Relaxed surfaces of Y2Ti2O7 (Fd-3m)

Miller indices refer to the conventional cell with roughly a = 10.1 Å. A slab's termination, or an adsorbate's site, needn't be the most stable one. Unless it was free, the lattice is the bulk crystal's, which may come from another functional.

A (331) slab (70 O, 20 Ti and 20 Y atoms), relaxed in r2SCAN with the first 43 atoms held:
110
Lattice="7.1379 0 0 3.569 15.5567 0 0 0 27.2995" pbc="T T F"
O 3.245 2.531 11.754
O 7.462 2.531 11.754
O 5.353 8.224 11.913
O 1.784 7.778 12.018
O 3.893 0.074 12.333
O 6.814 0.074 12.333
Y 3.569 6.55 12.307
Y 7.138 6.55 12.307
O 3.245 13.026 12.282
O 7.462 13.026 12.282
Y 5.353 14.329 12.307
Ti 8.922 14.329 12.307
O 5.353 5.322 12.597
O 1.784 4.876 12.702
O 3.893 10.57 12.861
O 6.814 10.57 12.861
O 5.353 2.42 13.281
Ti 3.569 1.638 13.465
Ti 7.138 1.638 13.465
Ti 5.353 9.416 13.465
Y 8.922 9.416 13.465
O 1.784 0.855 13.65
O 3.893 8.262 14.07
O 6.814 8.262 14.07
O 8.922 13.956 14.229
O 5.353 13.51 14.334
O 3.245 3.201 14.598
O 7.462 3.201 14.598
Ti 1.784 4.503 14.623
Y 5.353 4.503 14.623
O 3.245 5.806 14.649
O 7.462 5.806 14.649
Y 3.569 12.282 14.623
Y 7.138 12.282 14.623
O 8.922 11.053 14.913
O 5.353 10.608 15.018
O 3.893 0.744 15.176
O 6.814 0.744 15.176
O 8.922 8.151 15.597
Ti 3.569 7.369 15.781
Ti 7.138 7.369 15.781
Y 5.353 15.147 15.781
Ti 8.922 15.147 15.781
O 3.336 1.871 7.543
O 7.371 1.871 7.543
Y 5.353 3.279 7.665
O 3.18 4.384 7.675
O 7.527 4.384 7.675
Ti 1.784 2.871 7.795
O 3.36 14.518 8.214
O 7.347 14.518 8.214
O 5.353 5.296 8.682
O 1.784 6.614 8.692
Ti 8.922 13.731 8.899
Ti 3.458 5.68 8.967
Ti 7.249 5.68 8.967
Y 5.353 13.325 8.975
Y 3.564 0.765 9.531
Y 7.142 0.765 9.531
O 5.353 2.214 9.535
O 3.137 12.379 9.514
O 7.57 12.379 9.514
O 1.784 2.446 9.58
O 3.912 7.323 9.901
O 6.795 7.323 9.901
Y 8.922 8.66 9.973
O 3.925 9.843 10.004
O 6.782 9.843 10.004
Ti 5.353 8.633 10.172
O 5.353 15.098 10.175
O 8.922 14.916 10.281
O 3.292 4.801 10.554
O 7.415 4.801 10.554
O 5.353 12.226 10.913
Ti 3.53 11.459 11.073
Ti 7.177 11.459 11.073
Y 5.353 3.509 11.303
Ti 1.784 3.585 11.286
O 8.922 10.591 11.305
O 5.353 6.609 15.923
O 3.415 13.931 16.383
O 7.292 13.931 16.383
O 1.784 4.093 16.48
O 5.353 3.606 16.554
Y 3.499 2.464 16.897
Y 7.208 2.464 16.897
O 3.902 8.912 16.928
O 6.805 8.912 16.928
Y 8.922 10.008 16.969
O 1.784 1.171 17.192
Ti 5.353 10.069 17.247
O 3.72 11.464 17.164
O 6.987 11.464 17.164
O 5.353 0.642 17.263
O 3.223 6.431 17.404
O 7.484 6.431 17.404
Ti 3.558 13.044 17.953
Ti 7.149 13.044 17.953
Y 5.353 5.221 18.08
Ti 1.784 5.081 18.306
O 5.353 13.429 18.434
O 3.354 4.053 18.566
O 7.353 4.053 18.566
O 8.922 13.051 18.591
O 8.922 9.267 18.938
O 5.353 9.694 18.951
Y 3.499 7.886 19.062
Y 7.208 7.886 19.062
O 5.353 6.841 19.493
O 1.784 6.473 19.601
